Relaxed point defects in TbBi2O4Cl (P4/mmm)

Each is one defect in a periodic cell, named by the atoms that it adds and removes. Nearby atoms may have rearranged, and its site needn't be the most stable one. Unless it was free, the lattice is the bulk crystal's, which may come from another functional.

Cl in place of one Bi atom (Bi15Cl9O32Tb8, charge -3, atomic moments summing to 0.8 μB), relaxed in r2SCAN:
64
Lattice="-7.7351 -7.7351 0 7.7351 -7.7351 0 0 -7.7351 8.989" pbc="T T T"
Tb 0.034 -15.429 0.007
Tb -3.847 -11.574 -0.001
Tb 0.034 -11.646 0.007
Tb 3.815 -11.649 0.008
Tb -0.037 -7.764 0.002
Tb 3.888 -7.767 0
Tb -3.921 -7.691 0.008
Tb -0.037 -3.842 0.001
O -0.226 -13.537 1.148
O 1.925 -11.383 1.146
O -5.81 -7.952 1.149
O -3.666 -5.802 1.154
O 1.926 -7.752 1.342
O -0.019 -5.804 1.344
O 3.876 -5.803 1.34
O 1.926 -3.856 1.341
O -1.961 -11.563 1.395
O -3.834 -9.688 1.394
O -0.05 -9.651 1.397
O 3.903 -9.653 1.396
O -1.926 -7.775 1.396
O 5.775 -7.778 1.395
O -1.924 -3.831 1.395
O -0.048 -1.954 1.394
Bi -1.853 -13.538 2.435
Bi 1.926 -9.758 2.436
Bi -5.808 -9.581 2.434
Bi -2.033 -5.803 2.438
Bi 1.928 -5.802 2.431
Bi -1.942 -9.671 2.523
Bi 5.794 -9.671 2.523
Cl 1.95 -13.534 3.676
Cl -3.889 -11.617 4.494
Cl 0.007 -7.724 4.496
Cl 3.848 -7.725 4.494
Cl 0.009 -3.884 4.495
Cl -0.219 -15.684 4.653
Cl -0.221 -11.391 4.652
Cl 4.085 -11.38 4.655
Cl -3.652 -7.959 4.657
Bi -5.813 -13.537 6.345
Bi -1.973 -13.538 6.449
Bi -1.945 -17.402 6.492
Bi 1.923 -17.434 6.451
Bi 1.923 -13.538 6.468
Bi 5.819 -13.538 6.451
Bi -1.944 -9.673 6.493
Bi 1.923 -9.641 6.451
O 0.024 -21.272 7.474
O 1.924 -19.374 7.473
O -5.811 -15.436 7.474
O -3.911 -13.537 7.473
O -1.944 -19.367 7.6
O -3.906 -17.405 7.601
O 0.018 -17.402 7.601
O 3.829 -17.406 7.602
O 1.924 -15.457 7.554
O -1.941 -15.442 7.602
O 5.792 -15.443 7.6
O 0.003 -13.538 7.554
O 3.842 -13.538 7.551
O -1.941 -11.633 7.602
O 1.925 -11.618 7.552
O 0.018 -9.674 7.6

Cl in place of one Bi atom (Bi15Cl9O32Tb8, charge +3, atomic moments summing to 0.9 μB), loosely relaxed in r2SCAN:
64
Lattice="-7.7351 -7.7351 0 7.7351 -7.7351 0 0 -7.7351 8.989" pbc="T T T"
O -3.313 -5.801 0.879
O -0.028 -5.801 1.325
O -1.97 -11.688 1.356
O 0.174 -9.875 1.426
O 3.738 -9.735 1.409
O -3.993 -9.603 1.408
O -1.818 -7.924 1.403
O 5.763 -7.648 1.357
O 3.739 -5.801 1.419
O -1.817 -3.679 1.401
O 0.177 -1.727 1.426
O 1.878 -7.72 1.453
O 1.878 -3.883 1.453
O 2.093 -14.766 1.62
O 0.104 -13.543 1.58
O 2.083 -12.305 1.606
Cl 1.5 -13.535 2.21
Bi -1.891 -5.802 2.379
Bi -1.891 -9.748 2.517
Bi 5.843 -9.59 2.507
Bi -2.22 -13.535 2.602
Bi -5.783 -9.836 2.637
Bi 1.95 -9.502 2.639
Bi 1.835 -5.801 2.567
Cl -3.92 -11.655 4.432
Cl 3.819 -7.689 4.431
Cl 3.953 -11.594 4.534
Cl 0.004 -7.758 4.455
Cl -3.782 -7.741 4.537
Cl 0.001 -3.841 4.455
Cl -0.042 -15.445 4.564
Cl -0.04 -11.635 4.565
Bi -1.957 -17.402 6.416
Bi 1.928 -13.538 6.434
Bi -1.959 -9.672 6.411
Bi 1.932 -17.407 6.501
Bi -1.856 -13.537 6.485
Bi 5.71 -13.537 6.451
Bi 1.931 -9.669 6.502
Bi -5.857 -13.538 6.595
O -3.86 -13.537 7.508
O -1.97 -19.32 7.558
O -3.85 -17.404 7.566
O -0.035 -17.419 7.582
O 3.886 -17.405 7.567
O -1.918 -15.461 7.582
O 1.931 -15.494 7.591
O 5.764 -15.489 7.557
O 0.026 -13.537 7.615
O 3.845 -13.537 7.61
O -1.919 -11.613 7.581
O 1.931 -11.582 7.59
O -0.037 -9.657 7.58
O -0.063 -21.273 7.682
O 1.928 -19.335 7.739
O -5.808 -15.475 7.741
Tb -0.12 -19.283 8.856
Tb -3.756 -15.518 8.933
Tb -3.756 -11.556 8.933
Tb -0.124 -7.793 8.854
Tb 0.013 -15.518 8.956
Tb 3.825 -15.486 8.959
Tb 0.013 -11.556 8.955
Tb 3.825 -11.588 8.959

Tb in place of one O atom (Bi16Cl8O31Tb9, charge +3), loosely relaxed in r2SCAN:
64
Lattice="-7.7351 -7.7351 0 7.7351 -7.7351 0 0 -7.7351 8.989" pbc="T T T"
O 1.859 -11.557 1.357
O -1.892 -11.491 1.355
O 3.835 -9.692 1.374
O -3.884 -9.64 1.375
O -0.003 -9.585 1.392
O -1.964 -7.705 1.368
O 1.975 -7.726 1.376
O 5.959 -7.703 1.411
O -6.018 -7.528 1.408
O -3.864 -5.771 1.393
O 0.022 -5.803 1.415
O 3.911 -5.785 1.371
O -1.946 -3.93 1.354
O 1.974 -3.948 1.375
O 0.06 -1.917 1.405
Bi 5.575 -9.947 2.544
Bi -1.896 -9.561 2.516
Bi 1.872 -9.593 2.518
Bi -1.891 -5.857 2.525
Bi 1.955 -5.876 2.525
Tb -0.025 -15.524 2.631
Bi 2.108 -13.277 2.591
Bi -2.046 -13.231 2.589
Bi -5.604 -9.964 2.565
Cl -0.004 -19.261 4.435
Cl 3.809 -15.459 4.436
Cl 3.957 -11.523 4.433
Cl 3.921 -7.779 4.446
Cl 0.001 -7.737 4.442
Cl -0.009 -11.568 4.494
Cl -4.014 -11.478 4.492
Cl 0.011 -15.412 5.151
Bi -1.993 -9.73 6.398
Bi 1.991 -9.722 6.402
Bi 1.958 -17.351 6.499
Bi -1.958 -17.344 6.496
Bi -5.828 -13.502 6.472
Bi -1.959 -13.514 6.499
Bi 1.963 -13.517 6.511
Bi 5.82 -13.505 6.47
O -5.803 -15.513 7.499
O 5.798 -15.513 7.486
O -0.004 -9.761 7.454
O -1.915 -19.301 7.562
O 1.905 -19.305 7.57
O -3.869 -17.386 7.599
O -0.002 -17.351 7.621
O 3.871 -17.395 7.599
O -1.983 -15.416 7.639
O 1.985 -15.419 7.643
O -3.945 -13.525 7.587
O 0.003 -13.49 7.594
O 3.942 -13.525 7.591
O -1.971 -11.598 7.608
O 1.976 -11.59 7.613
O -0.009 -21.266 7.708
Tb -0.01 -7.898 8.601
Tb -0.014 -19.199 8.9
Tb -3.906 -11.605 8.904
Tb 3.905 -11.599 8.911
Tb -3.927 -15.435 8.972
Tb 0.007 -15.412 8.956
Tb 3.932 -15.448 8.984
Tb 0.01 -11.614 8.965

Tb in place of one O atom (Bi16Cl8O31Tb9, charge +5), loosely relaxed in r2SCAN:
64
Lattice="-7.7351 -7.7351 0 7.7351 -7.7351 0 0 -7.7351 8.989" pbc="T T T"
O 0.001 -5.874 1.288
O -3.595 -5.773 1.301
O 3.597 -5.767 1.296
O -1.58 -14.695 1.367
O 1.597 -14.729 1.388
O -2.003 -11.592 1.359
O 1.998 -11.603 1.362
O 0.001 -9.725 1.423
O -3.991 -9.603 1.401
O 3.993 -9.606 1.398
O -1.92 -7.81 1.38
O 1.921 -7.809 1.381
O -1.802 -3.874 1.429
O 1.797 -3.868 1.429
O -0.01 -1.527 1.631
Bi -1.917 -9.63 2.512
Bi 1.92 -9.634 2.51
Bi -1.767 -5.918 2.516
Bi 1.771 -5.914 2.516
Bi -2.551 -13.206 2.635
Bi 2.554 -13.214 2.641
Bi -5.704 -9.941 2.638
Bi 5.707 -9.95 2.638
Tb -0.004 -15.073 2.731
Cl 0.002 -12.293 3.988
Cl 0.001 -7.836 4.426
Cl -0.001 -3.826 4.436
Cl -4.075 -11.494 4.49
Cl 4.072 -11.494 4.494
Cl -3.858 -7.741 4.458
Cl 3.859 -7.731 4.458
Cl 0.01 -15.626 5.207
Bi -1.966 -9.696 6.426
Bi 1.961 -9.692 6.428
Bi -1.963 -17.415 6.506
Bi 1.962 -17.422 6.504
Bi -1.966 -13.581 6.486
Bi 1.963 -13.581 6.488
Bi -5.812 -13.511 6.488
Bi 5.808 -13.51 6.491
O -5.795 -15.516 7.544
O 5.79 -15.519 7.544
O -0.002 -9.736 7.544
O -1.945 -19.327 7.607
O 1.942 -19.33 7.609
O -3.905 -17.396 7.584
O -0.001 -17.441 7.621
O 3.903 -17.402 7.584
O -1.983 -15.471 7.635
O 1.983 -15.474 7.636
O 0.001 -13.557 7.562
O -3.913 -13.531 7.579
O 3.908 -13.531 7.581
O -1.934 -11.63 7.561
O 1.932 -11.625 7.56
O -0.002 -21.253 7.681
Tb -0.004 -7.806 8.666
Tb -0.002 -19.254 8.915
Tb 0.002 -15.53 8.931
Tb 3.861 -15.451 8.932
Tb -3.866 -15.45 8.935
Tb -0.001 -11.68 8.858
Tb -3.823 -11.574 8.882
Tb 3.821 -11.571 8.879

Tb in place of one O atom (Bi16Cl8O31Tb9, charge +4, atomic moments summing to 0.7 μB), loosely relaxed in r2SCAN:
64
Lattice="-7.7351 -7.7351 0 7.7351 -7.7351 0 0 -7.7351 8.989" pbc="T T T"
O 1.528 -14.849 1.324
O -1.613 -15.015 1.351
O -1.881 -11.634 1.367
O 1.87 -11.622 1.369
O -3.9 -9.651 1.385
O -0.007 -9.65 1.359
O 3.872 -9.665 1.395
O -1.944 -7.756 1.374
O 1.937 -7.766 1.371
O -3.771 -5.791 1.417
O 0.002 -5.828 1.374
O 3.784 -5.806 1.414
O 1.931 -3.971 1.411
O -1.913 -3.93 1.409
O 0.096 -1.827 1.432
Bi -1.88 -9.622 2.497
Bi 1.856 -9.627 2.505
Bi -1.838 -5.908 2.543
Bi 1.846 -5.93 2.546
Tb 0 -15.53 2.626
Bi -2.279 -13.296 2.644
Bi 2.293 -13.267 2.649
Bi -5.588 -10.04 2.619
Bi 5.567 -9.996 2.618
Cl 0.005 -19.248 4.408
Cl 3.788 -15.467 4.403
Cl -3.946 -11.582 4.426
Cl 3.95 -11.562 4.432
Cl -0.008 -7.8 4.434
Cl 3.938 -7.738 4.403
Cl 0 -11.653 4.454
Cl 0.008 -15.399 5.181
Bi -1.98 -9.723 6.411
Bi 1.978 -9.722 6.417
Bi -1.964 -17.352 6.487
Bi 1.968 -17.354 6.492
Bi -5.798 -13.5 6.469
Bi -1.945 -13.502 6.522
Bi 1.953 -13.505 6.53
Bi 5.794 -13.5 6.462
O -5.782 -15.508 7.496
O 5.778 -15.508 7.485
O -0.007 -9.742 7.468
O -0.009 -21.244 7.639
O -1.927 -19.298 7.561
O 1.926 -19.303 7.569
O -3.872 -17.39 7.6
O 0 -17.366 7.585
O 3.875 -17.395 7.604
O -1.986 -15.427 7.634
O 1.986 -15.431 7.637
O -3.926 -13.518 7.612
O 0.001 -13.488 7.614
O 3.928 -13.521 7.617
O -1.959 -11.587 7.631
O 1.962 -11.582 7.635
Tb -0.005 -7.823 8.581
Tb -0.003 -19.209 8.853
Tb -3.884 -15.442 8.94
Tb 0 -15.445 8.944
Tb -3.886 -11.592 8.908
Tb 3.891 -11.592 8.907
Tb 3.893 -15.452 8.952
Tb 0.005 -11.599 8.969

Tb in place of one Cl atom (Bi16Cl7O32Tb9, charge +2), loosely relaxed in r2SCAN:
64
Lattice="-7.7351 -7.7351 0 7.7351 -7.7351 0 0 -7.7351 8.989" pbc="T T T"
Tb 0.004 -11.619 0.006
Tb 3.894 -7.732 0.011
Tb -3.864 -11.601 0.101
Tb 3.865 -11.595 0.102
Tb 0.011 -7.734 0.153
O 0.01 -13.531 1.331
O 0.009 -9.667 1.305
O -5.787 -7.735 1.32
O -1.925 -7.734 1.302
O 1.94 -7.734 1.308
O 5.805 -7.734 1.328
O 0.01 -5.801 1.306
O 0.01 -1.94 1.325
O -1.918 -11.603 1.414
O 1.929 -11.605 1.42
O -3.858 -9.657 1.405
O 3.877 -9.656 1.42
O -3.86 -5.812 1.404
O 3.878 -5.809 1.418
O -1.919 -3.867 1.407
O 1.93 -3.865 1.414
Bi -1.881 -13.58 2.497
Bi 1.901 -13.592 2.491
Bi -1.934 -9.669 2.479
Bi 1.941 -9.673 2.482
Bi -5.838 -9.617 2.486
Bi 5.857 -9.627 2.492
Bi -1.934 -5.798 2.475
Bi 1.941 -5.793 2.482
Cl -3.865 -11.599 4.485
Cl -0.001 -11.556 4.493
Cl 3.871 -11.605 4.488
Cl -3.795 -7.727 4.48
Cl 0 -7.732 4.547
Cl 3.804 -7.733 4.497
Cl 0.001 -3.914 4.489
Tb -0.02 -15.454 6.067
Bi -2.159 -17.633 6.392
Bi 2.154 -17.622 6.394
Bi -5.847 -13.575 6.45
Bi -2.171 -13.289 6.393
Bi 2.167 -13.308 6.396
Bi -1.892 -9.613 6.449
Bi 1.89 -9.623 6.449
Bi 5.851 -13.58 6.454
O -0.006 -17.309 7.279
O -1.87 -15.468 7.299
O 1.831 -15.458 7.287
O -0.017 -13.606 7.291
O 0.002 -21.272 7.574
O -1.935 -19.37 7.619
O 1.936 -19.359 7.622
O -3.903 -17.415 7.617
O 3.89 -17.396 7.624
O -5.797 -15.467 7.561
O 5.807 -15.466 7.574
O -3.908 -13.517 7.619
O 3.899 -13.531 7.621
O -1.948 -11.554 7.617
O 1.942 -11.572 7.622
O -0.002 -9.665 7.566
Tb -3.862 -15.468 8.964
Tb 0.004 -11.596 8.978
Tb 0.01 -7.736 8.96

Tb in place of one Cl atom (Bi16Cl7O32Tb9, charge +4), loosely relaxed in r2SCAN:
64
Lattice="-7.7351 -7.7351 0 7.7351 -7.7351 0 0 -7.7351 8.989" pbc="T T T"
Tb -7.727 -7.73 0.002
Tb 3.896 -7.731 0.004
Tb -3.869 -11.604 0.064
Tb 3.869 -11.598 0.062
Tb 0.013 -7.734 0.195
O 0.01 -9.673 1.34
O -5.786 -7.729 1.342
O -1.932 -7.732 1.334
O 1.949 -7.734 1.342
O 0.008 -5.792 1.337
O 0.004 -13.527 1.353
O -1.929 -11.598 1.393
O 1.938 -11.603 1.394
O -3.86 -9.663 1.39
O 3.875 -9.667 1.396
O 5.8 -7.731 1.355
O -3.857 -5.801 1.39
O 3.872 -5.798 1.398
O -1.928 -3.865 1.393
O 1.934 -3.862 1.397
O 0.003 -1.934 1.351
Bi -1.931 -13.519 2.462
Bi 1.951 -13.526 2.459
Bi -5.784 -9.666 2.454
Bi -1.933 -9.668 2.496
Bi 1.946 -9.674 2.503
Bi 5.802 -9.677 2.464
Bi -1.932 -5.794 2.499
Bi 1.943 -5.79 2.502
Cl 0.006 -19.28 4.477
Cl -3.822 -15.469 4.477
Cl 3.836 -15.473 4.478
Cl -3.871 -11.587 4.485
Cl 0.001 -11.646 4.474
Cl 3.872 -11.606 4.488
Cl 0.003 -7.734 4.507
Tb -0.022 -15.473 6.115
Bi -2.184 -17.653 6.392
Bi 2.176 -17.636 6.398
Bi -2.176 -13.285 6.392
Bi 2.17 -13.3 6.392
Bi 1.878 -9.616 6.449
Bi -5.855 -13.585 6.45
Bi 5.851 -13.59 6.454
Bi -1.88 -9.609 6.454
O -0.013 -17.305 7.311
O -1.858 -15.469 7.303
O 1.821 -15.468 7.304
O -0.011 -13.634 7.3
O 0.003 -21.266 7.574
O -1.94 -19.374 7.615
O 1.941 -19.361 7.614
O -3.907 -17.415 7.613
O 3.902 -17.399 7.613
O -5.797 -15.467 7.564
O 5.81 -15.467 7.579
O -3.903 -13.521 7.612
O 3.898 -13.535 7.614
O -1.936 -11.562 7.614
O 1.938 -11.576 7.615
O 0.004 -9.666 7.576
Tb 0.004 -19.345 8.976
Tb -3.869 -15.467 8.965
Tb 0.004 -11.584 8.981

Tb in place of one Cl atom (Bi16Cl7O32Tb9, charge +3, atomic moments summing to 0.5 μB), loosely relaxed in r2SCAN:
64
Lattice="-7.7351 -7.7351 0 7.7351 -7.7351 0 0 -7.7351 8.989" pbc="T T T"
Tb 3.889 -7.732 0.003
Tb -3.864 -11.601 0.088
Tb 3.867 -11.597 0.088
Tb 0.009 -7.733 0.167
O 0.006 -13.53 1.337
O 0.007 -9.669 1.319
O -5.79 -7.734 1.33
O -1.93 -7.732 1.316
O 1.941 -7.733 1.322
O 5.802 -7.734 1.338
O 0.007 -5.797 1.319
O 0.006 -1.939 1.334
O -1.923 -11.605 1.406
O 1.93 -11.608 1.409
O -3.866 -9.658 1.401
O 3.878 -9.66 1.41
O -3.867 -5.808 1.4
O 3.878 -5.805 1.409
O -1.924 -3.862 1.402
O 1.93 -3.86 1.406
Bi -1.902 -13.557 2.488
Bi 1.918 -13.566 2.486
Bi -1.937 -9.671 2.482
Bi 1.945 -9.676 2.487
Bi -5.82 -9.639 2.483
Bi 5.835 -9.647 2.486
Bi -1.938 -5.793 2.482
Bi 1.944 -5.789 2.486
Cl -3.866 -11.596 4.485
Cl -0.001 -11.573 4.482
Cl 3.871 -11.604 4.485
Cl -3.825 -7.73 4.479
Cl 0.002 -7.734 4.527
Cl 3.834 -7.732 4.487
Cl 0.004 -3.895 4.483
Tb -0.013 -15.458 6.081
Bi -2.17 -17.641 6.392
Bi 2.165 -17.632 6.395
Bi -2.173 -13.289 6.391
Bi 2.172 -13.3 6.393
Bi -5.849 -13.579 6.452
Bi 5.851 -13.581 6.455
Bi -1.888 -9.614 6.455
Bi 1.888 -9.62 6.45
O -0.004 -17.311 7.287
O -1.86 -15.468 7.297
O 1.835 -15.46 7.294
O -0.011 -13.611 7.294
O 0.003 -21.27 7.574
O -1.936 -19.369 7.62
O 1.94 -19.362 7.621
O -3.9 -17.413 7.618
O 3.895 -17.401 7.622
O -5.797 -15.468 7.565
O 5.806 -15.466 7.575
O -3.901 -13.521 7.619
O 3.9 -13.529 7.62
O -1.944 -11.56 7.617
O 1.943 -11.572 7.621
O 0.002 -9.666 7.569
Tb 0.003 -19.349 8.986
Tb -3.866 -15.468 8.968
Tb 0.002 -11.593 8.976
Tb 0.006 -7.734 8.969

Bi in place of one O atom (Bi17Cl8O31Tb8, charge +1), relaxed in r2SCAN:
64
Lattice="-7.7351 -7.7351 0 7.7351 -7.7351 0 0 -7.7351 8.989" pbc="T T T"
O -3.466 -5.802 1.014
O 3.49 -5.802 1.035
O -3.862 -9.667 1.29
O 3.873 -9.673 1.289
O 0.001 -5.802 1.27
O -1.942 -11.784 1.367
O 1.943 -11.787 1.373
O 0.003 -9.759 1.357
O -1.867 -7.807 1.381
O 1.872 -7.806 1.379
O -5.791 -7.553 1.373
O 5.792 -7.556 1.366
O -1.866 -3.797 1.38
O 1.871 -3.798 1.378
O 0.002 -1.844 1.357
Bi -1.946 -9.696 2.439
Bi 1.952 -9.699 2.438
Bi -5.784 -9.641 2.438
Bi 5.789 -9.643 2.439
Bi -1.816 -5.801 2.423
Bi 1.812 -5.802 2.426
Bi -2.587 -13.537 2.541
Bi 2.61 -13.538 2.55
Bi 0.011 -13.537 3.905
Cl -0.002 -7.661 4.428
Cl -0.003 -3.944 4.429
Cl 0.002 -16.119 4.474
Cl -3.902 -11.552 4.534
Cl 3.896 -11.528 4.547
Cl 0.002 -10.956 4.472
Cl -3.84 -7.811 4.546
Cl 3.833 -7.787 4.535
Bi -1.954 -17.433 6.421
Bi 1.947 -17.442 6.418
Bi -1.954 -9.642 6.421
Bi 1.947 -9.633 6.418
Bi -5.865 -13.537 6.492
Bi -1.949 -13.538 6.498
Bi 1.946 -13.538 6.52
Bi 5.86 -13.538 6.495
O -3.872 -17.4 7.515
O 3.863 -17.409 7.514
O -3.968 -13.538 7.487
O 3.971 -13.538 7.505
O -1.919 -19.31 7.576
O 1.913 -19.319 7.581
O -0.004 -17.421 7.557
O -5.822 -15.49 7.581
O -1.931 -15.499 7.556
O 1.923 -15.515 7.554
O 5.817 -15.5 7.576
O -0.008 -13.538 7.601
O -1.931 -11.576 7.555
O 1.923 -11.561 7.554
O -0.004 -9.654 7.556
O -0.01 -21.272 7.816
Tb -0.002 -19.249 8.9
Tb -3.839 -15.49 8.877
Tb -0.002 -15.522 8.926
Tb 3.838 -15.494 8.874
Tb -3.84 -11.585 8.876
Tb -0.002 -11.553 8.924
Tb 3.839 -11.581 8.874
Tb -0.002 -7.825 8.899

Bi in place of one O atom (Bi17Cl8O31Tb8, charge +3), loosely relaxed in r2SCAN:
64
Lattice="-7.7351 -7.7351 0 7.7351 -7.7351 0 0 -7.7351 8.989" pbc="T T T"
Tb 3.811 -11.621 0.049
Tb -3.925 -7.719 0.048
O 0.088 -5.803 1.178
O -1.879 -11.761 1.33
O 1.779 -11.716 1.331
O -0.04 -9.668 1.274
O 1.901 -7.752 1.344
O -5.958 -7.622 1.329
O 5.858 -7.579 1.331
O 3.739 -5.803 1.335
O 1.902 -3.854 1.345
O -0.04 -1.937 1.273
O -3.888 -9.666 1.357
O 3.847 -9.674 1.358
O -1.91 -7.748 1.386
O -1.91 -3.859 1.387
O -3.744 -5.804 1.633
Bi 0.952 -13.537 2.284
Bi -5.872 -9.697 2.431
Bi -1.923 -9.704 2.437
Bi 1.863 -9.642 2.432
Bi 5.813 -9.635 2.437
Bi -1.613 -5.804 2.429
Bi 1.886 -5.803 2.468
Bi -2.29 -13.538 2.571
Bi 3.414 -13.537 3.712
Cl -3.965 -11.724 4.424
Cl 7.685 -11.538 4.426
Cl 3.862 -11.03 4.434
Cl -3.872 -8.309 4.433
Cl -0.05 -7.802 4.427
Cl 3.772 -7.616 4.426
Cl 0.003 -15.412 4.458
Cl 0.003 -11.661 4.458
Bi 1.913 -17.429 6.418
Bi -2.02 -17.298 6.426
Bi -2.021 -9.777 6.425
Bi 1.913 -9.646 6.419
Bi -5.86 -13.537 6.538
Bi -2.042 -13.537 6.484
Bi 1.854 -13.537 6.53
Bi 5.805 -13.538 6.534
O -1.992 -19.252 7.491
O -0.051 -17.337 7.482
O 5.743 -15.558 7.492
O 1.933 -15.472 7.55
O -0.044 -13.537 7.5
O -0.051 -9.738 7.482
O 1.866 -19.308 7.566
O 3.814 -17.46 7.58
O -3.921 -17.35 7.579
O -5.869 -15.501 7.566
O -2.01 -15.418 7.622
O 3.887 -13.537 7.582
O -2.009 -11.657 7.623
O 1.933 -11.602 7.55
O -3.984 -13.537 7.675
O -0.088 -21.273 7.82
Tb -0.078 -19.158 8.788
Tb -0.077 -7.916 8.788
Tb -0.023 -15.488 8.9
Tb 3.832 -15.506 8.916
Tb -0.022 -11.588 8.901
Tb 3.832 -11.569 8.916

Bi in place of one O atom (Bi17Cl8O31Tb8, charge +5), loosely relaxed in r2SCAN:
64
Lattice="-7.7351 -7.7351 0 7.7351 -7.7351 0 0 -7.7351 8.989" pbc="T T T"
O 0 -5.782 1.225
O -3.779 -9.745 1.345
O -0.005 -9.704 1.279
O 3.784 -9.739 1.348
O -3.657 -5.794 1.321
O 3.66 -5.795 1.317
O -1.892 -3.838 1.329
O 1.89 -3.84 1.323
O -5.776 -7.668 1.442
O -1.893 -7.718 1.378
O 1.889 -7.722 1.376
O 5.78 -7.66 1.438
O -0.001 -1.905 1.368
O -1.601 -11.955 1.585
O 1.612 -11.928 1.577
Bi -5.815 -9.751 2.474
Bi 5.82 -9.743 2.477
Bi -1.91 -9.552 2.467
Bi 1.915 -9.559 2.467
Bi 1.744 -5.753 2.472
Bi -1.739 -5.746 2.476
Bi 0.016 -12.777 2.641
Bi -2.684 -13.893 2.781
Bi 2.703 -13.915 2.794
Cl -3.936 -11.661 4.43
Cl 3.927 -11.662 4.429
Cl -3.683 -7.834 4.425
Cl -0.001 -7.759 4.389
Cl 3.678 -7.815 4.425
Cl 0 -3.8 4.394
Cl -0.003 -15.414 4.474
Cl -0.001 -11.389 4.732
Bi -1.975 -17.375 6.382
Bi 1.97 -17.379 6.385
Bi -1.96 -9.651 6.443
Bi 1.956 -9.644 6.437
Bi -5.841 -13.533 6.549
Bi -1.955 -13.54 6.46
Bi 1.949 -13.542 6.458
Bi 5.837 -13.533 6.547
O -0.003 -17.332 7.413
O -3.877 -17.396 7.541
O 3.873 -17.399 7.543
O -1.955 -15.467 7.543
O 1.954 -15.47 7.542
O -0.001 -13.521 7.502
O 1.961 -11.605 7.542
O 0.002 -9.679 7.534
O -1.949 -19.265 7.588
O 1.945 -19.266 7.592
O -5.819 -15.5 7.609
O 5.819 -15.503 7.607
O 3.904 -13.552 7.578
O -3.909 -13.55 7.582
O -1.963 -11.605 7.55
O -0.004 -21.256 7.846
Tb -0.004 -19.127 8.707
Tb -3.83 -15.514 8.898
Tb -0.001 -15.463 8.874
Tb 3.83 -15.514 8.898
Tb -3.812 -11.593 8.893
Tb -0.001 -11.576 8.878
Tb 3.804 -11.593 8.883
Tb -0.003 -7.875 8.89

Bi in place of one O atom (Bi17Cl8O31Tb8, charge +2, atomic moments summing to 0.9 μB), loosely relaxed in r2SCAN:
64
Lattice="-7.7351 -7.7351 0 7.7351 -7.7351 0 0 -7.7351 8.989" pbc="T T T"
O -3.574 -5.802 1.145
O 3.571 -5.802 1.133
O -3.864 -9.668 1.292
O 0 -9.726 1.338
O 3.871 -9.672 1.292
O 0.005 -5.803 1.287
O 0 -1.878 1.337
O -1.914 -11.768 1.352
O 1.908 -11.769 1.358
O -1.885 -7.775 1.37
O 1.887 -7.779 1.369
O -5.827 -7.571 1.358
O 5.821 -7.571 1.353
O -1.884 -3.83 1.369
O 1.887 -3.826 1.368
Bi -5.79 -9.667 2.433
Bi -1.943 -9.671 2.433
Bi 1.945 -9.672 2.433
Bi 5.792 -9.669 2.432
Bi -2.51 -13.537 2.492
Bi 2.508 -13.537 2.497
Bi -1.8 -5.802 2.458
Bi 1.807 -5.802 2.456
Bi 0.005 -13.537 3.992
Cl 0.001 -7.665 4.431
Cl 0.001 -3.939 4.43
Cl -0.001 -16.107 4.459
Cl -3.887 -11.586 4.49
Cl 3.89 -11.579 4.476
Cl -0.001 -10.969 4.461
Cl -3.845 -7.76 4.476
Cl 3.849 -7.753 4.49
Bi -1.957 -17.428 6.42
Bi 1.954 -17.434 6.42
Bi -1.957 -9.646 6.42
Bi 1.953 -9.641 6.419
Bi -5.853 -13.538 6.503
Bi -1.974 -13.538 6.532
Bi 1.968 -13.538 6.537
Bi 5.855 -13.537 6.499
O -3.871 -17.402 7.525
O -0.002 -17.407 7.534
O 3.865 -17.407 7.525
O -0.002 -9.668 7.535
O -1.921 -19.306 7.565
O 1.921 -19.311 7.572
O -5.814 -15.499 7.572
O -1.939 -15.499 7.56
O 1.934 -15.509 7.557
O 5.814 -15.504 7.565
O -3.954 -13.538 7.555
O -0.008 -13.538 7.594
O 3.966 -13.538 7.55
O -1.939 -11.576 7.56
O 1.934 -11.567 7.556
O -0.004 -21.273 7.796
Tb -0.003 -19.233 8.882
Tb -3.844 -15.505 8.89
Tb 0 -15.506 8.927
Tb 3.844 -15.503 8.882
Tb -3.843 -11.57 8.889
Tb 0 -11.569 8.927
Tb 3.844 -11.572 8.882
Tb -0.003 -7.842 8.882

Bi in place of one O atom (Bi17Cl8O31Tb8, charge +4, atomic moments summing to 0.8 μB), loosely relaxed in r2SCAN:
64
Lattice="-7.7351 -7.7351 0 7.7351 -7.7351 0 0 -7.7351 8.989" pbc="T T T"
O -0.057 -9.623 1.237
O -0.003 -5.788 1.239
O 1.675 -11.665 1.348
O -3.794 -9.757 1.339
O 1.895 -7.711 1.344
O 3.707 -5.762 1.32
O -3.701 -5.741 1.325
O 1.883 -3.861 1.318
O 3.811 -9.688 1.368
O -1.954 -7.705 1.419
O 5.805 -7.634 1.408
O -1.899 -3.799 1.355
O 0.011 -1.898 1.376
O -5.76 -7.641 1.536
O -1.525 -11.957 1.577
Bi 0.382 -12.962 2.404
Bi 1.893 -9.574 2.438
Bi -5.82 -9.773 2.477
Bi 5.804 -9.68 2.485
Bi -1.893 -9.607 2.459
Bi 1.791 -5.782 2.467
Bi -1.746 -5.715 2.461
Bi -2.51 -13.718 2.707
Bi 2.94 -14.084 3.02
Cl 0.044 -15.375 4.45
Cl -3.962 -11.708 4.437
Cl 3.896 -11.589 4.444
Cl -0.027 -7.777 4.411
Cl 3.691 -7.76 4.431
Cl -0.014 -3.805 4.407
Cl -0.003 -11.569 4.559
Cl -3.627 -8.16 4.694
Bi 1.957 -17.375 6.382
Bi -2.021 -17.339 6.371
Bi 1.923 -9.641 6.43
Bi -5.869 -13.538 6.541
Bi -2.002 -13.53 6.47
Bi 1.918 -13.545 6.461
Bi -1.964 -9.73 6.477
Bi 5.827 -13.544 6.553
O -0.042 -17.291 7.389
O 1.903 -19.269 7.537
O -1.99 -19.245 7.547
O -3.913 -17.369 7.539
O -0.012 -13.514 7.491
O 1.946 -11.611 7.531
O 3.854 -17.417 7.57
O -5.855 -15.5 7.627
O 1.941 -15.468 7.551
O 5.819 -15.532 7.589
O -1.993 -15.444 7.572
O 3.901 -13.557 7.575
O -3.962 -13.545 7.584
O -1.997 -11.659 7.617
O 0.002 -9.706 7.567
O -0.041 -21.244 7.858
Tb -0.04 -19.078 8.683
Tb -3.868 -15.479 8.933
Tb 3.836 -15.506 8.905
Tb -0.029 -15.443 8.874
Tb -0.017 -11.588 8.901
Tb 3.782 -11.586 8.855
Tb -0.035 -7.881 8.89
Tb 3.827 -19.332 8.963
